Relaxed point defects in TeSe (P1)

Each is one defect in a periodic cell, named by the atoms that it adds and removes. Nearby atoms may have rearranged, and its site needn't be the most stable one. Unless it was free, the lattice is the bulk crystal's, which may come from another functional.

One interstitial Ga atom (GaSe24Te24, charge +3), relaxed in HSE06:
49
Lattice="10.8462 -3.7906 0.0062 -1.976 -11.4612 0.0257 1.9919 3.6527 -10.9935" pbc="T T T"
Te 8.556 -7.841 -10.937
Te 6.43 -4.095 -10.92
Te 10.643 -3.842 -10.933
Te 4.547 -0.027 -10.856
Se 11.35 -6.875 -9.233
Se 4.738 -3.184 -9.158
Se 6.836 0.611 -9.188
Se 9.192 -10.707 -9.12
Se 2.772 -7.029 -9.135
Se 6.954 -6.87 -9.105
Se 8.99 -3.079 -9.091
Se 2.771 0.76 -9.114
Te 0.5 -4.88 -7.37
Te 11.247 -1.141 -7.39
Te 2.786 -8.895 -7.331
Te 4.748 -4.974 -7.292
Te 9.102 -4.961 -7.317
Te 6.79 -1.247 -7.308
Te 2.631 -1.111 -7.322
Te 6.976 -8.738 -7.232
Te 4.769 -7.917 -5.625
Te 0.295 -7.957 -5.488
Te 6.509 -11.629 -5.354
Te 2.199 -3.871 -5.4
Te 10.889 -3.926 -5.412
Te 6.477 -3.912 -5.341
Te 4.331 -0.132 -5.32
Te 8.824 -7.657 -5.249
Se 0.509 -2.703 -3.713
Se 9.233 -2.962 -3.557
Se 9.447 -10.926 -3.487
Se 0.69 -10.679 -3.49
Se 4.989 -10.689 -3.476
Se 7.163 -6.813 -3.465
Se 4.863 -2.976 -3.513
Se 2.636 -7.005 -3.237
Ga 0.552 -6.357 -2.26
Se 4.997 -12.375 -1.783
Se 7.167 -8.484 -1.775
Se 4.94 -4.659 -1.839
Se 9.228 -4.561 -1.813
Se 2.703 -0.875 -1.82
Se 9.26 -12.727 -1.743
Se 2.833 -8.782 -1.653
Se 0.49 -4.042 -1.663
Te 6.585 -3.826 -0.052
Te 8.889 -15.141 0.026
Te 2.406 -11.536 0.012
Te 0.114 -7.921 -0.009

One interstitial Ga atom (GaSe24Te24, charge +2, atomic moments summing to 0.6 μB), relaxed in HSE06:
49
Lattice="10.8462 -3.7906 0.0062 -1.976 -11.4612 0.0257 1.9919 3.6527 -10.9935" pbc="T T T"
Te 4.424 -7.874 -10.965
Te 6.422 -4.075 -10.917
Te 10.609 -3.841 -10.937
Te 4.503 -0.035 -10.866
Se 11.331 -6.885 -9.186
Se 6.816 0.619 -9.17
Se 9.232 -10.676 -9.141
Se 2.779 -7.006 -9.128
Se 7.062 -6.965 -9.127
Se 4.736 -3.229 -9.137
Se 8.976 -3.098 -9.075
Se 2.756 0.75 -9.108
Te 11.267 -1.116 -7.408
Te 2.777 -8.818 -7.252
Te 7.111 -8.832 -7.308
Te 4.755 -5.084 -7.265
Te 9.1 -4.995 -7.312
Te 0.505 -4.902 -7.342
Te 6.781 -1.25 -7.311
Te 2.628 -1.118 -7.324
Te 0.308 -7.934 -5.501
Te 4.631 -7.803 -5.463
Te 6.527 -11.614 -5.39
Te 2.209 -3.883 -5.373
Te 10.894 -3.921 -5.424
Te 8.791 -7.75 -5.321
Te 6.478 -3.948 -5.345
Te 4.333 -0.134 -5.325
Se 0.56 -2.667 -3.704
Se 9.24 -2.962 -3.568
Se 9.389 -10.894 -3.473
Se 0.709 -10.679 -3.486
Se 5.01 -10.656 -3.514
Se 7.113 -6.84 -3.525
Se 4.876 -3.005 -3.514
Se 2.548 -6.948 -3.21
Ga 0.483 -6.314 -2.204
Se 9.281 -12.695 -1.765
Se 5.024 -12.346 -1.819
Se 7.153 -8.482 -1.806
Se 4.945 -4.684 -1.833
Se 9.218 -4.574 -1.836
Se 2.749 -0.88 -1.815
Se 2.842 -8.747 -1.672
Se 0.439 -3.979 -1.65
Te 6.656 -11.498 -0.015
Te -1.943 -11.398 0.002
Te 0.1 -7.887 0.007
Te 6.564 -3.82 -0.039

One interstitial Ga atom (GaSe24Te24, charge +1), relaxed in HSE06:
49
Lattice="10.8462 -3.7906 0.0062 -1.976 -11.4612 0.0257 1.9919 3.6527 -10.9935" pbc="T T T"
Te 4.358 -7.743 -10.957
Te 6.351 -4.082 -10.956
Te 2.036 -4.023 -10.964
Te 0.105 -7.783 -10.916
Te 8.627 -7.78 -10.925
Te 10.85 -3.907 -10.863
Te 8.853 -0.012 -10.851
Se 6.894 0.667 -9.254
Se 6.985 -6.954 -9.073
Se 11.299 -6.952 -9.095
Se 2.689 -6.928 -9.104
Se 4.7 -3.1 -9.137
Se 9.065 -3.117 -9.107
Se 9.178 -10.707 -9.04
Se 2.385 0.911 -8.994
Te 6.817 -1.118 -7.37
Te 6.932 -8.866 -7.272
Te 2.671 -8.832 -7.344
Te 0.474 -5.029 -7.294
Te 4.784 -4.917 -7.293
Te 9.06 -4.924 -7.268
Te 2.478 -0.99 -7.319
Te 11.035 -1.088 -7.238
Te 4.639 -7.911 -5.536
Te 8.797 -7.889 -5.354
Te 6.544 -3.809 -5.443
Te 4.266 -0.081 -5.352
Te 6.568 -11.561 -5.342
Te -0.075 -7.738 -5.271
Te 2.149 -3.98 -5.314
Te 10.808 -3.858 -5.328
Se 0.445 -3.046 -3.563
Se 4.914 -2.819 -3.591
Se 0.669 -10.577 -3.469
Se 4.954 -10.586 -3.47
Se 7.201 -7.016 -3.502
Se 9.162 -2.965 -3.461
Se 9.147 -10.665 -3.426
Se 2.804 -7.007 -3.422
Se 5.798 -4.523 -2.135
Se 0.326 -4.696 -1.872
Se 5.011 -12.244 -1.774
Se 9.328 -4.613 -1.756
Se 2.673 -0.767 -1.803
Se 9.244 -12.358 -1.746
Se 2.726 -8.77 -1.74
Se 7.197 -8.547 -1.706
Ga 3.688 -5.595 -1.605
Te 2.192 -3.995 -0.26
